Relaxed surfaces of GeAs2Cd3S2 (P-4m2)

Miller indices refer to the conventional cell with roughly a = 4.1 Å, c = 11.9 Å. A slab's termination, or an adsorbate's site, needn't be the most stable one. Unless it was free, the lattice is the bulk crystal's, which may come from another functional.

A (114) slab (10 As, 15 Cd, 5 Ge and 10 S atoms), relaxed in r2SCAN:
40
Lattice="5.7864 0 0 0 16.7736 0 0 0 22.8959" pbc="T T F"
As 1.667 16.745 6.938
S 1.433 8.621 7.029
S 1.584 4.32 7.106
As 1.069 13.058 7.294
Cd 2.593 6.511 7.598
Cd 2.367 10.84 7.648
Cd 2.796 2.198 7.651
Ge 2.602 14.852 7.915
Cd 0.024 8.669 9.126
Cd 0.308 0.202 9.243
Cd 0.198 4.411 9.21
S 4.478 6.5 9.258
S 4.609 2.286 9.381
As 4.294 10.807 9.411
Ge 5.756 12.789 9.498
As 4.451 14.877 9.453
Cd 2.935 6.591 11.301
Cd 3.112 2.398 11.448
S 1.574 4.453 11.391
As 1.439 8.779 11.382
Ge 2.885 10.785 11.448
S 1.574 0.343 11.505
As 1.439 12.792 11.514
Cd 2.935 14.979 11.595
As 4.451 6.694 13.443
Ge 5.756 8.781 13.398
S 4.609 2.511 13.514
As 4.294 10.764 13.484
S 4.478 15.07 13.638
Cd 0.198 0.386 13.686
Cd 0.308 4.595 13.652
Cd 0.024 12.902 13.77
Ge 2.602 6.718 14.981
Cd 2.796 2.599 15.245
Cd 2.367 10.73 15.247
Cd 2.593 15.059 15.298
As 1.069 8.513 15.602
S 1.584 0.477 15.79
S 1.433 12.949 15.867
As 1.667 4.826 15.958

A (100) slab (6 As, 9 Cd, 3 Ge and 6 S atoms), relaxed in r2SCAN with the first 8 atoms held:
24
Lattice="4.0916 0 0 0 12.1419 0 0 0 24.609" pbc="T T F"
Ge 0 0 11.282
As 2.046 1.417 11.282
Cd 0 6.071 11.282
S 2.046 7.579 11.282
Cd 2.046 3.044 13.327
S 0 4.563 13.327
Cd 2.046 9.098 13.327
As 0 10.725 13.327
As 2.046 1.33 6.795
S 2.046 7.666 7.071
Ge 0 0.294 7.655
Cd 0 6.443 7.681
Cd 2.046 2.893 9.086
S 0 4.473 9.2
Cd 2.046 9.071 9.166
As 0 10.717 9.311
S 2.046 7.464 15.298
As 2.046 1.428 15.41
Ge 0 12.123 15.387
Cd 0 5.956 15.516
Cd 2.046 9.464 16.786
Cd 2.046 3.336 17.169
As 0 10.934 17.464
S 0 4.634 17.652

A (001) slab (4 As, 6 Cd, 2 Ge and 4 S atoms), relaxed in r2SCAN with the first 6 atoms held:
16
Lattice="5.7864 0 0 0 5.7864 0 0 0 26.5219" pbc="T T F"
S 1.447 1.447 11.724
S 4.34 4.34 11.724
Cd 2.893 0 13.244
Cd 0 2.893 13.244
As 4.34 1.447 14.871
As 1.447 4.34 14.871
Cd 2.893 0 8.391
S 4.531 1.637 8.667
S 1.256 4.149 8.667
Cd 0 0 10.205
Cd 2.893 2.893 10.205
Ge 0 0 16.305
Ge 2.893 2.893 16.305
As 1.721 1.172 17.775
As 4.065 4.614 17.775
Cd 0 2.893 18.304

A (110) slab (8 As, 12 Cd, 4 Ge and 8 S atoms), relaxed in r2SCAN:
32
Lattice="5.7864 0 0 0 12.1419 0 0 0 25.9528" pbc="T T F"
As 2.501 1.787 7.138
S 3.961 3.568 7.327
Cd 0.392 2.607 8.508
Ge 3.173 0.038 8.841
Cd 3.302 5.394 8.907
Cd 4.808 10.076 8.972
S 4.216 7.582 9.81
As 1.333 10.878 10.047
S 1.259 4.551 10.072
As 4.512 1.508 10.26
Cd 2.677 9.03 11.411
Cd 2.78 3.041 11.521
Cd 5.674 6.199 11.467
Ge 0.026 0.036 11.666
As 4.289 10.664 12.853
S 4.266 4.616 12.954
S 1.373 7.526 12.999
As 1.395 1.478 13.1
Ge 2.919 12.106 14.287
Cd 5.673 9.101 14.432
Cd 5.57 3.112 14.542
Cd 2.781 5.943 14.486
As 1.619 10.634 15.693
As 4.226 1.264 15.905
S 4.152 7.591 15.881
S 1.323 4.56 16.143
Cd 1.914 2.066 16.981
Cd 0.409 6.748 17.046
Ge 0.28 12.104 17.112
Cd 3.286 9.535 17.444
S 1.068 8.574 18.626
As 5.394 10.355 18.814
